Relaxed structures: Fm-3m CeO2(110) on I4mm BaSrTi2O6(100) [perovskite (110)]

2 cells of CeO2(110) on 1 of BaSrTi2O6(100), with [001] along [010]; the film is strained by +3.4% and +2.9% in the plane and −2.7% along its normal. The learned potential PET-MAD placed the film on the substrate, for up to three pairs of terminations. DFT then relaxed up to 6 Å on each side of the interface, with the rest of the substrate held and the rest of the film rigid, and the same atoms of each slab alone.

The interface (7 Ba, 20 Ce, 82 O, 7 Sr and 14 Ti atoms), relaxed in r2SCAN+rVV10:
130
Lattice="5.5771 0 0 0 7.928 0 0 0 51.2" pbc="T T F"
O 1.207 2.054 6.814
O 4.337 5.779 6.813
Ba 5.574 7.88 7.736
O 2.77 7.865 7.858
Ti 2.512 1.963 7.974
O 2.804 3.895 7.972
Sr 5.548 3.917 7.984
Ti 3.041 5.895 7.981
O 4.341 1.905 9.188
O 1.213 5.858 9.168
O 1.497 1.866 9.463
O 4.062 5.955 9.468
Ti 5.515 1.982 10.698
Ba 2.774 3.931 10.739
O 5.566 3.871 10.694
Ti 0.052 5.98 10.695
O 0.016 7.843 10.706
Sr 2.796 7.917 10.73
O 1.398 1.908 12.101
O 4.179 1.908 12.101
O 1.391 5.872 12.108
O 4.186 5.872 12.108
Ti 2.788 1.984 13.499
O 2.788 3.88 13.499
Sr 0 3.954 13.499
Ti 2.788 5.948 13.499
O 2.788 7.844 13.499
Ba 0 7.895 13.499
O 1.398 1.908 14.897
O 4.179 1.908 14.897
O 1.391 5.872 14.889
O 4.186 5.872 14.889
Ti 0 1.984 16.287
O 0 3.88 16.287
Ba 2.788 3.931 16.287
Ti 0 5.948 16.287
O 0 7.844 16.287
Sr 2.788 7.918 16.287
O 1.398 1.908 17.678
O 4.179 1.908 17.678
O 1.391 5.872 17.685
O 4.186 5.872 17.685
Ti 2.788 1.984 19.076
O 2.788 3.88 19.076
Sr 0 3.954 19.076
Ti 2.788 5.948 19.076
O 2.788 7.844 19.076
Ba 0 7.895 19.076
O 4.218 1.916 20.401
O 1.355 5.87 20.395
O 1.452 1.865 20.565
O 4.139 5.902 20.558
O 0.016 3.854 21.781
Ba 2.805 3.932 21.784
Sr 2.781 7.912 21.763
Ti 0.043 2.029 21.9
Ti 5.542 5.995 21.911
O 5.559 7.822 21.883
O 4.027 1.856 23.013
O 1.581 5.936 22.999
O 1.142 1.923 23.534
O 4.471 5.811 23.55
Ti 2.908 1.998 24.384
Ti 2.691 5.936 24.38
O 2.812 3.877 24.51
O 2.806 7.83 24.484
Ba 0 7.857 25.231
Sr 5.574 3.892 25.519
O 3.966 1.916 25.879
O 1.611 5.814 25.859
O 1.383 3.577 27.643
O 1.431 0.079 27.709
O 4.177 4.133 27.651
O 4.156 7.618 27.701
Ce 2.795 1.836 27.849
Ce 2.774 5.853 27.844
O 4.219 1.883 29.495
Ce 5.574 3.851 29.494
O 1.346 5.809 29.494
Ce 5.571 7.813 29.503
O 1.404 1.868 29.688
O 4.161 5.836 29.69
O 4.176 3.807 31.439
O 1.388 3.891 31.442
O 1.39 7.763 31.437
O 4.178 7.863 31.44
Ce 2.787 1.87 31.478
Ce 2.779 5.827 31.477
O 1.386 1.866 33.306
O 4.179 1.866 33.306
Ce 5.572 3.849 33.305
O 1.386 5.83 33.306
O 4.179 5.83 33.306
Ce 5.572 7.813 33.305
Ce 2.783 1.867 35.171
O 1.39 3.848 35.171
O 4.175 3.848 35.172
Ce 2.783 5.831 35.171
O 1.39 7.812 35.171
O 4.175 7.812 35.172
O 1.386 1.866 37.037
O 4.179 1.866 37.036
Ce 5.572 3.849 37.036
O 1.386 5.83 37.037
O 4.179 5.83 37.036
Ce 5.572 7.813 37.036
Ce 2.783 1.867 38.902
O 1.39 3.848 38.902
O 4.175 3.848 38.902
Ce 2.783 5.831 38.902
O 1.39 7.812 38.902
O 4.175 7.812 38.902
O 4.185 1.866 40.75
Ce 5.572 3.854 40.696
O 4.185 5.83 40.75
Ce 5.572 7.818 40.696
O 1.384 1.864 40.751
O 1.384 5.828 40.751
O 1.377 3.846 42.609
O 4.174 3.849 42.614
O 1.377 7.81 42.609
O 4.174 7.814 42.614
Ce 2.782 1.868 42.752
Ce 2.782 5.832 42.752
Ce 5.57 3.85 44.279
Ce 5.57 7.814 44.279
O 1.294 1.858 44.406
O 4.282 1.867 44.408
O 1.294 5.822 44.406
O 4.282 5.831 44.408

The strained slab of Fm-3m CeO2(110) alone (20 Ce and 40 O atoms), relaxed in r2SCAN+rVV10:
60
Lattice="5.5771 0 0 0 7.928 0 0 0 30.24" pbc="T T F"
O 1.481 3.8 6.781
O 4.077 3.875 6.795
O 1.498 7.84 6.798
O 4.093 7.76 6.779
Ce 2.763 1.907 6.923
Ce 2.812 5.871 6.923
Ce 5.572 3.851 8.489
Ce 0.004 7.814 8.49
O 1.389 1.875 8.616
O 4.169 1.866 8.58
O 1.404 5.831 8.582
O 4.184 5.837 8.617
Ce 2.791 1.868 10.514
O 4.17 3.841 10.468
O 1.396 3.859 10.473
Ce 2.783 5.831 10.514
O 1.399 7.806 10.467
O 4.174 7.823 10.472
O 1.391 1.868 12.33
O 4.183 1.868 12.33
Ce 5.576 3.851 12.33
O 1.391 5.831 12.33
O 4.183 5.832 12.33
Ce 5.576 7.815 12.33
Ce 2.787 1.869 14.195
O 4.179 3.849 14.196
O 1.394 3.85 14.195
Ce 2.787 5.833 14.195
O 1.394 7.814 14.195
O 4.179 7.813 14.196
O 1.391 1.868 16.061
O 4.183 1.868 16.061
Ce 5.576 3.851 16.061
O 1.391 5.831 16.061
O 4.183 5.832 16.061
Ce 5.576 7.815 16.061
Ce 2.787 1.869 17.926
O 4.179 3.849 17.927
O 1.394 3.85 17.926
Ce 2.787 5.833 17.926
O 1.394 7.814 17.926
O 4.179 7.813 17.927
Ce 5.576 3.856 19.72
Ce 5.576 7.82 19.72
O 1.388 1.866 19.775
O 4.189 1.868 19.774
O 1.388 5.83 19.775
O 4.189 5.832 19.774
O 1.381 3.847 21.633
O 4.178 3.851 21.638
O 1.381 7.811 21.633
O 4.178 7.815 21.638
Ce 2.786 1.87 21.777
Ce 2.786 5.834 21.777
Ce 5.574 3.852 23.303
Ce 5.574 7.816 23.303
O 1.299 1.86 23.43
O 4.286 1.869 23.433
O 1.299 5.824 23.43
O 4.286 5.833 23.433
